Relaxed surfaces of GaGe2Ti3Co3 (P-62m)

Miller indices refer to the conventional cell with roughly a = 6.5 Å, c = 3.5 Å. A slab's termination, or an adsorbate's site, needn't be the most stable one. Unless it was free, the lattice is the bulk crystal's, which may come from another functional.

A (11-21) slab (30 Co, 10 Ga, 20 Ge and 30 Ti atoms), relaxed in r2SCAN with the first 30 atoms held:
90
Lattice="9.4464 0 0 0 11.1527 0 0 0 25.3005" pbc="T T F"
Ti 1.629 2.287 10.672
Ti 6.352 3.29 10.672
Ti 6.352 7.863 10.672
Ti 1.629 8.866 10.672
Ge 8.516 1.859 10.884
Ge 3.793 3.718 10.884
Ge 3.793 7.435 10.884
Ge 8.516 9.294 10.884
Co 2.669 0 12.09
Ga 5.057 0 12.061
Ga 0.334 5.576 12.061
Co 7.392 5.576 12.09
Ti 9.386 0 12.485
Ti 4.663 5.576 12.485
Co 6.884 1.428 12.636
Co 2.16 4.148 12.636
Co 2.16 7.004 12.636
Co 6.884 9.725 12.636
Ti 4.157 2.287 13.027
Ti 8.881 3.29 13.027
Ti 8.881 7.863 13.027
Ti 4.157 8.866 13.027
Ge 1.598 1.859 13.239
Ge 6.322 3.718 13.239
Ge 6.322 7.435 13.239
Ge 1.598 9.294 13.239
Co 5.198 0 14.446
Ga 7.586 0 14.417
Co 0.474 5.576 14.446
Ga 2.863 5.576 14.417
Ga 0.394 0 7.224
Ga 5.117 5.576 7.224
Co 7.512 0 7.793
Co 2.789 5.576 7.793
Ti 4.253 0 7.979
Ti 8.976 5.576 7.979
Ge 6.03 1.876 8.14
Ge 1.307 3.7 8.14
Ge 1.307 7.453 8.14
Ge 6.03 9.276 8.14
Co 2.059 1.455 8.19
Co 6.782 4.121 8.19
Co 6.782 7.031 8.19
Co 2.059 9.698 8.19
Ti 8.624 2.241 8.368
Ti 3.901 3.335 8.368
Ti 3.901 7.817 8.368
Ti 8.624 8.912 8.368
Co 0.096 0 9.683
Co 4.819 5.576 9.683
Ga 2.506 0 9.87
Ga 7.229 5.576 9.87
Ti 6.845 0 10.058
Ti 2.121 5.576 10.058
Co 4.412 1.423 10.187
Co 9.135 4.154 10.187
Co 9.135 6.999 10.187
Co 4.412 9.73 10.187
Ti 2.315 0 14.946
Ti 7.038 5.576 14.946
Co 0.015 1.408 15.124
Co 4.738 4.168 15.124
Co 4.738 6.984 15.124
Co 0.015 9.745 15.124
Ti 6.669 2.266 15.411
Ti 1.946 3.311 15.411
Ti 1.946 7.842 15.411
Ti 6.669 8.887 15.411
Ge 4.103 1.82 15.526
Ge 8.826 3.756 15.526
Ge 8.826 7.397 15.526
Ge 4.103 9.332 15.526
Co 7.589 0 16.833
Co 2.866 5.576 16.833
Ga 0.528 0 17.117
Co 2.351 1.477 17.102
Co 7.075 4.1 17.102
Ga 5.252 5.576 17.117
Co 7.075 7.053 17.102
Co 2.351 9.676 17.102
Ti 4.967 0 17.174
Ti 0.244 5.576 17.174
Ti 9.109 2.402 17.596
Ti 4.386 3.174 17.596
Ti 4.386 7.978 17.596
Ti 9.109 8.751 17.596
Ge 6.591 1.879 18.088
Ge 1.867 3.698 18.088
Ge 1.867 7.455 18.088
Ge 6.591 9.274 18.088

A (20-21) slab (18 Co, 6 Ga, 12 Ge and 18 Ti atoms, net moment 2.5 μB), relaxed in r2SCAN with the first 18 atoms held:
54
Lattice="6.439 0 0 3.2195 8.8808 0 0 0 27.0253" pbc="T T F"
Co 8.088 6.724 11.69
Ge 6.439 1.7 12.413
Ti 7.759 3.943 12.385
Co 2.395 1.43 12.749
Co 5.615 5.828 12.801
Ti 3.799 8.069 12.775
Ga 6.439 8.069 12.775
Ge 3.22 5.557 13.137
Ti 4.54 3.314 13.165
Co 4.868 0.533 13.86
Ge 6.439 4.39 14.583
Ti 7.759 6.633 14.555
Ga 3.22 1.878 14.945
Ti 7.018 1.878 14.945
Co 2.395 4.119 14.919
Co 5.615 8.517 14.971
Ti 4.54 6.003 15.335
Ge 3.22 8.247 15.307
Co 1.388 1.15 7.713
Ge 3.159 5.202 7.877
Ga 6.472 3.048 8.115
Ti 4.541 7.393 8.181
Ge 3.368 0.131 8.481
Ti 3.86 2.754 8.578
Co 5.441 5.163 8.633
Co 5.681 0.782 8.697
Ti 7.722 6.727 8.897
Co 1.677 4.101 9.502
Ti 1.306 1.31 10.107
Ge 3.185 7.91 10.245
Co 5.621 3.017 10.49
Co 5.648 7.59 10.493
Ti 3.794 5.394 10.564
Ga 6.437 5.304 10.695
Ti 4.492 0.631 10.966
Ge 3.204 2.878 10.993
Co 4.866 3.232 16.057
Ge 6.416 7.071 16.728
Ti 4.496 0.451 16.753
Ga 3.195 4.64 17.032
Ti 7.004 4.559 17.147
Co 2.418 2.34 17.184
Co 8.832 6.934 17.223
Ge 6.432 2.035 17.509
Ti 4.529 8.646 17.603
Co 4.881 5.839 18.181
Ti 4.501 3.188 18.799
Co 5.583 0.274 18.964
Co 2.23 4.882 19.104
Ti 7.132 7.197 19.132
Ge 3.242 0.903 19.182
Ti 1.397 2.697 19.503
Ga 3.378 7.062 19.549
Ge 6.345 4.78 19.83

A (10-11) slab (24 Co, 8 Ga, 16 Ge and 24 Ti atoms), relaxed in r2SCAN with the first 28 atoms held:
72
Lattice="6.439 0 0 0 13.1208 0 0 0 26.1859" pbc="T T F"
Ge 3.22 1.151 11.003
Ge 0 7.711 11.003
Ga 0 3.641 11.492
Ti 3.799 3.641 11.492
Ti 0.579 10.201 11.492
Ga 3.22 10.201 11.492
Ge 3.22 6.131 11.982
Ge 0 12.692 11.982
Co 5.615 5.765 12.209
Co 2.395 12.325 12.209
Ti 1.32 1.697 12.697
Ti 4.54 8.258 12.697
Co 1.649 4.551 12.961
Co 4.868 11.112 12.961
Ti 4.54 0.845 13.225
Ti 1.32 7.405 13.225
Co 5.615 3.337 13.713
Co 2.395 9.898 13.713
Ge 3.22 2.971 13.94
Ge 0 9.532 13.94
Ga 0 5.461 14.43
Ti 3.799 5.461 14.43
Ti 0.579 12.022 14.43
Ga 3.22 12.022 14.43
Ge 0 1.391 14.919
Ge 3.22 7.952 14.919
Co 2.395 1.025 15.146
Co 5.615 7.585 15.146
Ti 1.275 3.961 7.708
Ti 4.494 10.521 7.708
Ge 6.326 6.012 7.901
Ge 3.106 12.573 7.901
Ga 0.087 1.828 8.346
Ga 3.306 8.388 8.346
Co 2.247 6.322 8.353
Co 5.466 12.883 8.353
Ti 3.862 1.785 8.684
Ti 0.643 8.345 8.684
Ge 3.452 4.309 8.81
Ge 0.232 10.869 8.81
Co 5.743 3.99 9.242
Co 2.524 10.55 9.242
Ti 4.543 6.484 9.766
Ti 1.323 13.044 9.766
Co 1.673 2.791 9.982
Co 4.893 9.351 9.982
Ti 1.339 5.561 10.269
Ti 4.559 12.122 10.269
Co 5.635 1.501 10.661
Co 2.415 8.061 10.661
Ti 1.322 3.523 15.716
Ti 4.542 10.083 15.716
Co 1.625 6.361 15.994
Co 4.845 12.922 15.994
Ti 4.53 2.582 16.187
Ti 1.31 9.142 16.187
Co 5.705 5.054 16.598
Co 2.486 11.614 16.598
Ge 3.423 4.799 17.029
Ge 0.203 11.359 17.029
Ti 0.421 0.809 17.325
Ti 3.64 7.37 17.325
Ga 2.967 0.629 17.489
Ga 6.187 7.189 17.489
Co 2.292 2.852 17.752
Co 5.512 9.412 17.752
Ge 6.356 3.282 18.143
Ge 3.137 9.843 18.143
Ti 1.35 5.36 18.271
Ti 4.569 11.921 18.271
Co 4.91 1.402 18.398
Co 1.69 7.962 18.398

A (11-20) slab (24 Co, 8 Ga, 16 Ge and 24 Ti atoms), relaxed in r2SCAN with the first 28 atoms held:
72
Lattice="6.9118 0 0 0 11.1527 0 0 0 26.8368" pbc="T T F"
Co 1.728 4.148 11.644
Co 5.184 4.148 11.644
Co 1.728 7.004 11.644
Co 5.184 7.004 11.644
Ge 1.728 1.859 12.469
Ge 5.184 1.859 12.469
Ga 0 5.576 12.469
Ga 3.456 5.576 12.469
Ge 1.728 9.294 12.469
Ge 5.184 9.294 12.469
Ti 0 0 13.048
Ti 3.456 0 13.048
Ti 0 3.29 13.789
Ti 3.456 3.29 13.789
Ti 0 7.863 13.789
Ti 3.456 7.863 13.789
Co 1.728 5.576 14.118
Co 5.184 5.576 14.118
Co 1.728 1.428 14.864
Co 5.184 1.428 14.864
Co 1.728 9.725 14.864
Co 5.184 9.725 14.864
Ga 0 0 15.688
Ga 3.456 0 15.688
Ge 1.728 3.718 15.688
Ge 5.184 3.718 15.688
Ge 1.728 7.435 15.688
Ge 5.184 7.435 15.688
Ti 0 3.444 7.516
Ti 3.456 3.444 7.516
Ti 0 7.709 7.516
Ti 3.456 7.709 7.516
Co 1.728 5.576 7.719
Co 5.184 5.576 7.719
Co 1.728 1.612 8.496
Co 5.184 1.612 8.496
Co 1.728 9.541 8.496
Co 5.184 9.541 8.496
Ga 0 0 8.729
Ga 3.456 0 8.729
Ge 1.728 3.766 9.346
Ge 5.184 3.766 9.346
Ge 1.728 7.387 9.346
Ge 5.184 7.387 9.346
Ti 0 5.576 9.847
Ti 3.456 5.576 9.847
Ti 0 2.147 10.487
Ti 3.456 2.147 10.487
Ti 0 9.005 10.487
Ti 3.456 9.005 10.487
Co 1.728 0 10.766
Co 5.184 0 10.766
Ti 0 5.576 16.307
Ti 3.456 5.576 16.307
Ti 0 2.312 17.072
Ti 3.456 2.312 17.072
Ti 0 8.84 17.072
Ti 3.456 8.84 17.072
Co 1.728 0 17.336
Co 5.184 0 17.336
Co 1.728 4.213 18.041
Co 5.184 4.213 18.041
Co 1.728 6.939 18.041
Co 5.184 6.939 18.041
Ga 0 5.576 19.014
Ga 3.456 5.576 19.014
Ge 1.728 1.96 19.069
Ge 5.184 1.96 19.069
Ge 1.728 9.193 19.069
Ge 5.184 9.193 19.069
Ti 0 0 19.186
Ti 3.456 0 19.186
